Relaxed structures from a DFT study of AlCl3 adsorbed on GaN(10-10), with one NH2 on each top Ga and one H on each top N

They can include metastable forms and reference structures, such as a clean host or a free molecule. Learned potentials proposed many of the starting structures, and made any amorphous part.

A slab (AlCl3Ga48H36N60), relaxed in r2SCAN+rVV10 with the first 72 atoms held:
148
Lattice="10.8451 0 0 -4.9375 9.0948 0 0 0 35" pbc="T T F"
H 2.153 0.94 5
H 4.947 2.454 5.001
H 7.739 3.969 5
H -0.313 5.485 5.001
H 2.476 7.003 5
H 5.271 8.517 5.001
H 4.32 0.944 5.148
H 7.113 2.458 5.148
H -0.94 3.975 5.149
H 1.854 5.49 5.149
H 4.644 7.007 5.148
H -3.407 8.523 5.148
N 1.445 0.383 5.471
N 4.237 1.899 5.471
N 7.03 3.414 5.471
N -1.023 4.93 5.472
N 1.769 6.446 5.472
N 4.561 7.962 5.471
H 8.385 1.216 6.479
H 0.332 2.733 6.479
H 3.125 4.248 6.479
H 5.918 5.764 6.479
H -2.135 7.279 6.479
H 0.656 8.796 6.479
Ga 1.394 0.711 7.309
Ga 4.186 2.227 7.309
Ga 6.979 3.743 7.309
Ga -1.074 5.258 7.309
Ga 1.718 6.775 7.31
Ga 4.51 8.29 7.309
N 8.537 0.934 7.448
N 0.484 2.45 7.448
N 3.276 3.966 7.448
N 6.068 5.481 7.448
N -1.985 6.997 7.448
N 0.807 8.513 7.448
Ga 6.809 0.778 8.312
N 3.084 0.95 8.274
Ga -1.244 2.294 8.312
N 5.876 2.466 8.274
Ga 1.548 3.81 8.312
N 8.668 3.982 8.274
Ga 4.341 5.326 8.312
N 0.615 5.498 8.275
Ga -3.712 6.841 8.312
N 3.407 7.013 8.274
Ga -0.92 8.357 8.312
N 6.199 8.529 8.274
N 7.122 0.198 10.128
Ga 2.789 1.514 10.105
N -0.93 1.714 10.127
Ga 5.582 3.03 10.106
N 1.862 3.23 10.127
Ga 8.374 4.546 10.106
N 4.654 4.745 10.127
Ga 0.321 6.062 10.106
N -3.399 6.261 10.127
Ga 3.113 7.577 10.106
N -0.607 7.777 10.128
Ga 5.905 9.093 10.105
Ga 5.421 0.001 11.048
N 1.697 0.198 11.031
Ga 8.213 1.517 11.047
N 4.489 1.714 11.031
Ga 0.16 3.033 11.048
N 7.282 3.229 11.032
Ga 2.952 4.549 11.048
N -0.771 4.745 11.031
Ga 5.745 6.064 11.048
N 2.021 6.261 11.031
Ga -2.309 7.58 11.048
N 4.813 7.777 11.031
Ga 1.393 0.761 12.865
N 8.518 0.956 12.876
Ga 4.186 2.276 12.863
N 0.465 2.473 12.88
Ga 6.977 3.787 12.864
N 3.256 3.987 12.878
Ga -1.074 5.305 12.861
N 6.051 5.502 12.875
Ga 1.72 6.821 12.863
N -2.003 7.019 12.875
Ga 4.508 8.338 12.863
N 0.788 8.532 12.875
Ga 6.817 0.757 13.798
N 3.094 0.956 13.789
Ga 9.611 2.271 13.803
N 5.886 2.469 13.785
Ga 1.56 3.787 13.807
N -2.165 3.986 13.781
Ga 4.351 5.306 13.8
N 0.626 5.5 13.781
Ga 7.138 6.823 13.79
N 3.42 7.019 13.785
Ga -0.911 8.34 13.791
N 6.21 8.535 13.788
Ga 10.822 0.007 15.61
N 7.122 0.197 15.619
Ga 2.799 1.538 15.611
N -0.927 1.708 15.634
Ga 5.569 3.042 15.608
N 1.869 3.225 15.639
Ga 8.357 4.564 15.594
N 4.658 4.744 15.619
Ga 0.318 6.086 15.593
N -3.4 6.27 15.623
Ga 3.11 7.596 15.608
N -0.614 7.783 15.624
N 1.708 0.179 16.479
N 4.514 1.678 16.494
N 7.3 3.2 16.464
N -0.762 4.723 16.456
N 2.033 6.235 16.46
Ga -2.302 7.571 16.524
N 4.834 7.734 16.493
Ga 8.231 1.482 16.589
Ga 0.186 3.004 16.592
Ga 2.977 4.521 16.6
Ga 5.761 6.014 16.6
Ga 0.516 9.061 16.603
H 1.545 0.468 17.445
H 4.318 2.049 17.433
H 7.157 3.559 17.412
H -0.886 4.993 17.43
H 1.815 6.545 17.412
H 4.627 8.084 17.436
N 8.491 0.828 18.324
N 3.377 3.972 18.34
N 6.247 5.362 18.305
N 0.806 8.318 18.311
N 0.445 2.826 18.428
N -2.029 7.069 18.411
H -2.489 6.157 18.529
H -1.014 6.958 18.532
H 5.677 4.558 18.556
H 1.792 8.385 18.558
H 9.389 1.091 18.717
H 0.928 2.031 18.829
H 2.526 3.621 18.778
H 3.69 4.738 18.928
H 7.789 1.112 18.998
H -0.366 3.002 19.009
H 6.079 6.043 19.041
H 0.317 8.828 19.042
Cl 3.222 0.948 19.72
Cl 6.142 8.374 19.767
Al -2.582 8.097 19.933
Cl -1.958 7.014 21.625

A slab (Ga48H36N60), relaxed in r2SCAN+rVV10 with the first 72 atoms held:
144
Lattice="10.8451 0 0 -4.9375 9.0948 0 0 0 31" pbc="T T F"
H 2.153 0.94 5
H 4.947 2.454 5.001
H 7.739 3.969 5
H -0.313 5.485 5.001
H 2.476 7.003 5
H 5.271 8.517 5.001
H 4.32 0.944 5.148
H 7.113 2.458 5.148
H -0.94 3.975 5.149
H 1.854 5.49 5.149
H 4.644 7.007 5.148
H -3.407 8.523 5.148
N 1.445 0.383 5.471
N 4.237 1.899 5.471
N 7.03 3.414 5.471
N -1.023 4.93 5.472
N 1.769 6.446 5.472
N 4.561 7.962 5.471
H 8.385 1.216 6.479
H 0.332 2.733 6.479
H 3.125 4.248 6.479
H 5.918 5.764 6.479
H -2.135 7.279 6.479
H 0.656 8.796 6.479
Ga 1.394 0.711 7.309
Ga 4.186 2.227 7.309
Ga 6.979 3.743 7.309
Ga -1.074 5.258 7.309
Ga 1.718 6.775 7.31
Ga 4.51 8.29 7.309
N 8.537 0.934 7.448
N 0.484 2.45 7.448
N 3.276 3.966 7.448
N 6.068 5.481 7.448
N -1.985 6.997 7.448
N 0.807 8.513 7.448
Ga 6.809 0.778 8.312
N 3.084 0.95 8.274
Ga -1.244 2.294 8.312
N 5.876 2.466 8.274
Ga 1.548 3.81 8.312
N 8.668 3.982 8.274
Ga 4.341 5.326 8.312
N 0.615 5.498 8.275
Ga -3.712 6.841 8.312
N 3.407 7.013 8.274
Ga -0.92 8.357 8.312
N 6.199 8.529 8.274
N 7.122 0.198 10.128
Ga 2.789 1.514 10.105
N -0.93 1.714 10.127
Ga 5.582 3.03 10.106
N 1.862 3.23 10.127
Ga 8.374 4.546 10.106
N 4.654 4.745 10.127
Ga 0.321 6.062 10.106
N -3.399 6.261 10.127
Ga 3.113 7.577 10.106
N -0.607 7.777 10.128
Ga 5.905 9.093 10.105
Ga 5.421 0.001 11.048
N 1.697 0.198 11.031
Ga 8.213 1.517 11.047
N 4.489 1.714 11.031
Ga 0.16 3.033 11.048
N 7.282 3.229 11.032
Ga 2.952 4.549 11.048
N -0.771 4.745 11.031
Ga 5.745 6.064 11.048
N 2.021 6.261 11.031
Ga -2.309 7.58 11.048
N 4.813 7.777 11.031
Ga 1.395 0.759 12.863
N 8.516 0.955 12.876
Ga 4.187 2.275 12.863
N 0.463 2.47 12.876
Ga 6.979 3.791 12.864
N 3.255 3.986 12.877
Ga -1.074 5.307 12.863
N 6.048 5.502 12.877
Ga 1.718 6.823 12.863
N -2.006 7.018 12.877
Ga 4.51 8.338 12.863
N 0.786 8.534 12.877
Ga 6.816 0.756 13.799
N 3.096 0.956 13.785
Ga 9.608 2.272 13.799
N 5.888 2.471 13.785
Ga 1.555 3.788 13.799
N -2.164 3.987 13.785
Ga 4.347 5.304 13.799
N 0.628 5.503 13.785
Ga 7.139 6.819 13.799
N 3.42 7.019 13.785
Ga -0.914 8.335 13.799
N -4.633 8.534 13.785
Ga -0.009 0.018 15.603
N 7.112 0.194 15.627
Ga 2.783 1.534 15.603
N 9.904 1.71 15.626
Ga 5.575 3.049 15.603
N 1.851 3.226 15.627
Ga -2.478 4.565 15.604
N 4.643 4.742 15.627
Ga 0.315 6.081 15.603
N 7.436 6.258 15.627
Ga 3.107 7.597 15.604
N -0.618 7.773 15.627
N 1.717 0.174 16.483
N 4.509 1.69 16.483
N 7.301 3.206 16.483
N -0.751 4.721 16.483
N 2.041 6.237 16.483
N 4.833 7.753 16.483
Ga 8.218 1.478 16.589
Ga 0.165 2.994 16.588
Ga 2.957 4.51 16.589
Ga 5.749 6.026 16.589
Ga -2.304 7.542 16.589
Ga 0.488 9.057 16.589
H 1.538 0.545 17.422
H 4.33 2.06 17.422
H 7.122 3.576 17.422
H -0.93 5.092 17.422
H 1.862 6.608 17.422
H 4.654 8.124 17.422
N 8.527 0.821 18.331
N 0.474 2.337 18.331
N 3.265 3.852 18.331
N 6.058 5.369 18.331
N -1.995 6.887 18.332
N 0.799 8.405 18.332
H 7.813 0.138 18.579
H -0.24 1.653 18.579
H 2.551 3.169 18.579
H 5.344 4.687 18.581
H -2.708 6.204 18.582
H 0.086 7.722 18.584
H 5.717 0.022 19.054
H 8.505 1.531 19.055
H 0.452 3.047 19.055
H 3.245 4.561 19.056
H 6.038 6.08 19.055
H -2.016 7.598 19.055
